Relaxed surfaces of Hf3ScTiMoN6 (C2)

Miller indices refer to the conventional cell with roughly a = 5.4 Å, b = 9.4 Å, c = 5.4 Å, beta = 109.3°. A slab's termination, or an adsorbate's site, needn't be the most stable one. Unless it was free, the lattice is the bulk crystal's, which may come from another functional.

A (021) slab (18 Hf, 6 Mo, 36 N, 6 Sc and 6 Ti atoms), relaxed in r2SCAN with the first 28 atoms held:
72
Lattice="5.4402 0 0 -1.9083 13.956 0 0 0 25.071" pbc="T T F"
N 4.561 6.226 10.617
N 3.607 13.204 10.617
Mo 4.557 1.354 10.977
Mo 3.603 8.332 10.977
N 3.624 3.389 11.225
N 2.67 10.368 11.225
Sc 2.72 5.369 11.549
Sc 1.766 12.347 11.549
N 2.701 0.356 11.813
N 1.747 7.334 11.813
Hf 1.837 2.385 12.097
Hf 0.883 9.363 12.097
N 0.879 4.369 12.326
N -0.075 11.347 12.326
Hf 0 6.393 12.661
Hf -0.954 13.371 12.661
N 0.05 1.432 13.026
N -0.904 8.41 13.026
Hf 4.557 3.415 13.217
Hf 3.603 10.393 13.217
N 3.693 5.47 13.529
N 2.739 12.448 13.529
Ti 3.674 0.424 13.758
Ti 2.72 7.403 13.758
N 2.795 2.449 14.094
N 1.841 9.427 14.094
Mo 1.837 4.554 14.454
Mo 0.883 11.532 14.454
N 0.852 0.11 7.793
N -0.102 7.088 7.793
Mo 0.705 5.192 7.858
Mo -0.249 12.17 7.858
Sc 0.024 2.048 8.083
Sc -0.93 9.026 8.083
N 4.527 4.083 8.34
N 3.573 11.061 8.34
Hf 3.66 6.141 8.656
Hf 2.706 13.119 8.656
N 3.686 1.207 8.871
N 2.732 8.185 8.871
Hf 2.864 3.217 9.21
Hf 1.91 10.195 9.21
N 1.856 5.214 9.59
N 0.902 12.192 9.59
Hf 1.913 0.253 9.685
Hf 0.959 7.231 9.685
N 0.967 2.291 10.046
N 0.012 9.269 10.046
Ti 0.085 4.275 10.211
Ti -0.869 11.253 10.211
N 0.888 6.574 14.746
N -0.066 13.552 14.746
Sc 0.874 1.557 15.021
Sc -0.08 8.535 15.021
N -0.021 3.57 15.27
N -0.975 10.548 15.27
Hf 4.461 5.607 15.688
Hf 3.507 12.585 15.688
N 4.474 0.593 15.826
N 3.52 7.571 15.826
Hf 3.574 2.614 16.008
Hf 2.62 9.592 16.008
N 2.779 4.661 16.511
N 1.825 11.639 16.511
Hf 1.705 6.707 16.681
Hf 0.751 13.685 16.681
N 1.927 1.778 16.923
N 0.973 8.756 16.923
Ti 1.107 3.818 16.954
Ti 0.153 10.796 16.954
N 0.247 5.421 17.418
N -0.707 12.399 17.418

A (021) slab (18 Hf, 6 Mo, 36 N, 6 Sc and 6 Ti atoms, net moment 0.3 μB), relaxed in r2SCAN with the first 26 atoms held:
72
Lattice="5.4402 0 0 -1.9083 13.956 0 0 0 25.4312" pbc="T T F"
Mo 1.837 4.554 10.977
Mo 0.883 11.532 10.977
N 0.904 6.59 11.225
N -0.05 13.568 11.225
Sc 0.954 1.591 11.549
Sc 0 8.569 11.549
N -0.019 3.556 11.813
N -0.973 10.534 11.813
Hf 4.557 5.585 12.097
Hf 3.603 12.563 12.097
N 4.553 0.592 12.326
N 3.599 7.57 12.326
Hf 3.674 2.615 12.661
Hf 2.72 9.593 12.661
N 2.77 4.633 13.026
N 1.816 11.611 13.026
Hf 1.837 6.616 13.217
Hf 0.883 13.594 13.217
N 1.927 1.692 13.529
N 0.973 8.67 13.529
Ti 0.954 3.625 13.758
Ti 0 10.603 13.758
N 0.075 5.649 14.094
N -0.879 12.627 14.094
Mo 0.071 0.777 14.454
Mo -0.883 7.755 14.454
N 3.517 3.353 7.772
Mo 4.38 1.406 7.895
N 2.557 10.406 7.923
Sc 2.634 5.234 8.122
Sc 1.793 12.296 8.068
N 2.731 0.322 8.359
N 1.797 7.28 8.519
Hf 1.87 2.354 8.638
Hf 1.045 9.347 8.686
N 0.934 4.395 8.888
N 0.003 11.374 8.856
Hf -0.838 13.394 9.191
Hf 0.099 6.409 9.33
N -0.848 8.385 9.513
N 0.08 1.438 9.609
Hf 3.7 10.403 9.611
Hf 4.596 3.439 9.66
N 3.676 5.485 10.029
N 2.735 12.454 10.056
Ti 3.751 0.488 10.224
Ti 2.765 7.377 10.29
N 2.763 2.479 10.643
N 1.88 9.407 10.592
N 4.62 2.787 14.658
N 3.57 9.763 14.753
Sc 3.63 4.749 15.01
Sc 2.624 11.73 15.041
N 2.684 6.786 15.263
N 1.747 13.734 15.292
Hf 2.746 1.806 15.644
N 1.797 3.8 15.703
Hf 1.671 8.78 15.693
N 0.763 10.765 15.81
Hf -0.134 12.795 16.02
Hf 0.832 5.792 16.177
N 1.014 0.874 16.496
N -0.003 7.823 16.539
Hf 0.037 2.875 16.652
Hf -1.067 9.873 16.684
N 3.661 11.982 16.932
Ti 4.747 0.096 17.002
N 4.587 4.928 17.012
Ti 3.665 6.968 16.998
N 2.902 8.634 17.407
N 3.852 1.78 17.548
Mo 3.004 3.772 17.476

A (11-1) slab (18 Hf, 6 Mo, 36 N, 6 Sc and 6 Ti atoms), relaxed in r2SCAN with the first 28 atoms held:
72
Lattice="5.4527 0 0 1.7868 12.0831 0 0 0 26.9226" pbc="T T F"
N 1.869 2.207 11.409
N 5.488 8.249 11.409
N 0.898 5.249 11.507
N 4.517 11.291 11.507
Hf 3.672 1.124 12.129
Ti 2.664 4.117 12.084
Hf 1.839 7.165 12.129
Ti 6.283 10.158 12.084
N 4.504 3.068 12.788
N 3.627 6.016 12.752
N 2.671 9.11 12.788
N 1.795 12.057 12.752
Mo 0.995 1.966 13.487
Hf 5.467 4.967 13.456
Mo 4.615 8.007 13.487
Hf 3.634 11.009 13.456
N 1.883 3.933 14.135
N 5.503 9.974 14.135
N 2.814 0.82 14.163
N 6.433 6.862 14.163
Hf 3.633 2.766 14.777
Sc 2.8 5.812 14.818
Hf 1.8 8.808 14.777
Sc 6.42 11.854 14.818
N 4.607 4.692 15.416
N 2.774 10.734 15.416
N 5.469 1.693 15.514
N 3.637 7.734 15.514
N 3.97 2.753 7.632
N 2.137 8.795 7.632
Hf 4.689 4.638 8.212
Hf 2.857 10.68 8.212
Ti 5.424 1.751 8.336
Ti 3.591 7.792 8.336
N 1.726 0.606 8.716
N 5.346 6.648 8.716
N 0.895 3.518 8.787
N 4.515 9.559 8.787
Hf 2.722 2.459 9.243
Hf 6.342 8.501 9.243
Mo 1.732 5.477 9.553
Mo 5.351 11.519 9.553
N 4.576 1.416 10.12
N 3.687 4.407 10.079
N 2.743 7.458 10.12
N 1.854 10.448 10.079
Hf 0.947 0.291 10.79
Hf 4.567 6.332 10.79
Sc 5.505 3.32 10.858
Sc 3.672 9.362 10.858
Ti 1.767 0.587 16.039
Ti 5.387 6.629 16.039
Hf 0.931 3.604 16.139
Hf 4.55 9.646 16.139
N 2.723 2.449 16.78
N 1.736 5.561 16.836
N 6.343 8.49 16.78
N 5.356 11.602 16.836
Mo 3.776 4.457 17.347
Mo 1.943 10.499 17.347
Hf 4.557 1.432 17.666
Hf 2.724 7.474 17.666
N 0.958 0.341 18.069
N 4.578 6.382 18.069
N 5.548 3.317 18.166
N 3.715 9.359 18.166
Sc 1.862 2.208 18.743
Hf 6.238 5.334 18.688
Sc 5.482 8.25 18.743
Hf 4.405 11.376 18.688
N 3.449 1.038 19.315
N 1.616 7.079 19.315

A (111) slab (24 Hf, 8 Mo, 48 N, 8 Sc and 8 Ti atoms), relaxed in r2SCAN with the first 32 atoms held:
96
Lattice="5.4527 0 0 1.7369 16.1698 0 0 0 26.0306" pbc="T T F"
Hf 3.609 0.805 11.519
N 4.493 2.774 11.54
Mo 5.471 4.819 11.542
N 0.892 6.911 11.506
Hf 1.752 8.89 11.519
N 2.635 10.859 11.54
Mo 3.613 12.904 11.542
N 4.486 14.996 11.506
N 1.77 1.641 12.465
Hf 2.656 3.646 12.507
N 3.527 5.658 12.542
Sc 4.537 7.652 12.537
N 5.364 9.726 12.465
Hf 6.251 11.731 12.507
N 1.67 13.743 12.542
Sc 2.679 15.736 12.537
N 4.576 0.355 13.49
Hf 5.434 2.411 13.522
Ti 1.687 6.494 13.488
N 2.718 8.44 13.49
Hf 3.576 10.496 13.522
Ti 5.282 14.579 13.488
N 0.906 4.437 13.578
N 4.501 12.522 13.578
Mo 2.757 1.177 14.537
N 3.63 3.268 14.5
Hf 4.49 5.248 14.513
N 5.373 7.217 14.534
Mo 6.352 9.262 14.537
N 1.773 11.353 14.5
Hf 2.633 13.333 14.513
N 3.516 15.302 14.534
Hf 1.697 1.59 7.646
N 2.504 3.592 7.582
N 4.401 7.683 7.613
Hf 5.292 9.675 7.646
N 6.099 11.677 7.582
N 2.543 15.768 7.613
Ti 3.423 5.951 7.747
Ti 1.565 14.036 7.747
N 1.706 6.404 8.55
N 5.301 14.489 8.55
N 5.502 2.393 8.614
N 3.644 10.478 8.614
Mo 4.497 0.348 8.712
Hf 0.949 4.384 8.663
Mo 2.639 8.433 8.712
Hf 4.544 12.469 8.663
Sc 3.662 3.183 9.385
N 4.454 5.256 9.38
Sc 1.805 11.267 9.385
N 2.596 13.341 9.38
N 2.563 1.236 9.524
Hf 5.429 7.239 9.48
N 6.158 9.321 9.524
Hf 3.571 15.324 9.48
Ti 0.818 1.959 10.525
N 1.846 3.994 10.5
Ti 4.413 10.044 10.525
N 5.441 12.079 10.5
Hf 2.708 6.085 10.561
N 3.657 8.07 10.625
Hf 6.303 14.17 10.561
N 1.799 16.155 10.625
N 2.594 6.134 15.385
N 6.189 14.218 15.385
N 0.827 2.044 15.517
Sc 1.832 4.084 15.495
Hf 3.527 8.07 15.474
N 4.422 10.129 15.517
Sc 5.427 12.168 15.495
Hf 7.121 16.155 15.474
N 5.51 4.817 16.522
N 3.652 12.902 16.522
N 3.677 0.809 16.638
Hf 0.85 6.904 16.557
N 1.82 8.894 16.638
Hf 4.445 14.989 16.557
Ti 4.409 2.976 16.736
Ti 2.551 11.061 16.736
Hf 1.73 1.686 17.34
Hf 5.325 9.771 17.34
Mo 3.6 5.531 17.364
N 4.503 7.737 17.442
Mo 1.742 13.615 17.364
N 2.645 15.822 17.442
N 2.62 3.614 17.53
N 6.215 11.699 17.53
Sc 4.688 0.269 18.426
N 5.494 2.408 18.377
Hf 0.922 4.494 18.399
N 1.836 6.407 18.43
Sc 2.83 8.354 18.426
N 3.636 10.493 18.377
Hf 4.517 12.579 18.399
N 5.431 14.492 18.43

A (20-1) slab (24 Hf, 8 Mo, 48 N, 8 Sc and 8 Ti atoms, net moment 0.3 μB), relaxed in r2SCAN with the first 36 atoms held:
96
Lattice="9.4515 0 0 0 10.4442 0 0 0 25.6349" pbc="T T F"
N 4.724 0.429 11.398
N 9.45 5.651 11.398
N 1.629 0.407 11.49
N 7.828 0.388 11.46
N 3.103 5.61 11.46
N 6.355 5.629 11.49
Sc 1.524 4.228 12.123
Hf 4.738 4.228 12.123
Ti 7.973 4.228 12.123
Hf 0.012 9.45 12.123
Ti 3.247 9.45 12.123
Sc 6.25 9.45 12.123
N 3.103 2.847 12.786
N 6.355 2.827 12.757
N 9.45 2.805 12.849
N 1.629 8.049 12.757
N 4.724 8.027 12.849
N 7.828 8.069 12.786
Hf 1.62 1.369 13.461
Mo 4.664 1.369 13.461
Hf 7.867 1.369 13.461
Hf 3.141 6.591 13.461
Hf 6.345 6.591 13.461
Mo 9.389 6.591 13.461
N 7.828 5.113 14.135
N 4.724 5.154 14.073
N 3.103 10.335 14.135
N 9.45 10.377 14.073
N 1.629 5.132 14.164
N 6.355 10.354 14.164
Hf 0.012 3.731 14.798
Ti 3.247 3.731 14.798
Sc 6.25 3.731 14.798
Sc 1.524 8.953 14.798
Hf 4.738 8.953 14.798
Ti 7.973 8.953 14.798
N 0.015 3.532 7.59
N 4.74 8.757 7.59
Hf 7.959 2.311 8.213
Hf 1.584 2.379 8.224
Hf 3.233 7.537 8.216
Hf 6.305 7.602 8.227
Mo 4.722 2.273 8.475
Mo 0.001 7.498 8.477
N 6.467 0.832 8.772
N 3.08 0.897 8.783
N 9.437 0.904 8.771
N 1.736 6.056 8.774
N 4.711 6.125 8.769
N 7.813 6.124 8.785
Hf 0.02 4.799 9.261
Hf 4.745 10.034 9.26
Sc 6.282 4.784 9.458
Ti 3.208 4.879 9.497
Sc 1.555 10.008 9.458
Ti 7.934 10.1 9.499
N 1.603 3.312 10.059
N 7.869 3.322 10.072
N 3.151 8.539 10.078
N 6.326 8.533 10.062
N 4.714 3.385 10.202
N 9.438 8.609 10.204
Hf 3.183 1.878 10.79
Hf 6.3 1.87 10.78
Mo 9.387 1.864 10.845
Hf 1.569 7.092 10.78
Mo 4.667 7.082 10.845
Hf 7.909 7.1 10.793
N 1.617 2.33 15.469
N 7.84 2.317 15.487
N 3.114 7.539 15.486
N 6.343 7.553 15.469
N 4.685 2.34 15.563
N 9.411 7.561 15.563
Mo 9.413 0.737 16.036
Mo 4.69 5.961 16.036
Hf 6.368 0.839 16.3
Hf 3.085 0.89 16.344
Hf 1.643 6.06 16.3
Hf 7.81 6.113 16.344
N 3.101 4.625 16.807
N 6.338 4.63 16.82
N 9.424 4.622 16.759
N 4.698 9.844 16.76
N 7.827 9.848 16.809
N 1.612 9.851 16.82
Ti 7.69 3.273 17.274
Ti 2.965 8.494 17.274
Hf 4.696 3.259 17.447
Hf 9.422 8.481 17.447
Sc 1.615 3.246 17.458
Sc 6.341 8.469 17.459
N 3.131 2.033 18.001
N 6.444 2.1 17.954
N 1.718 7.322 17.954
N 7.857 7.255 18.001
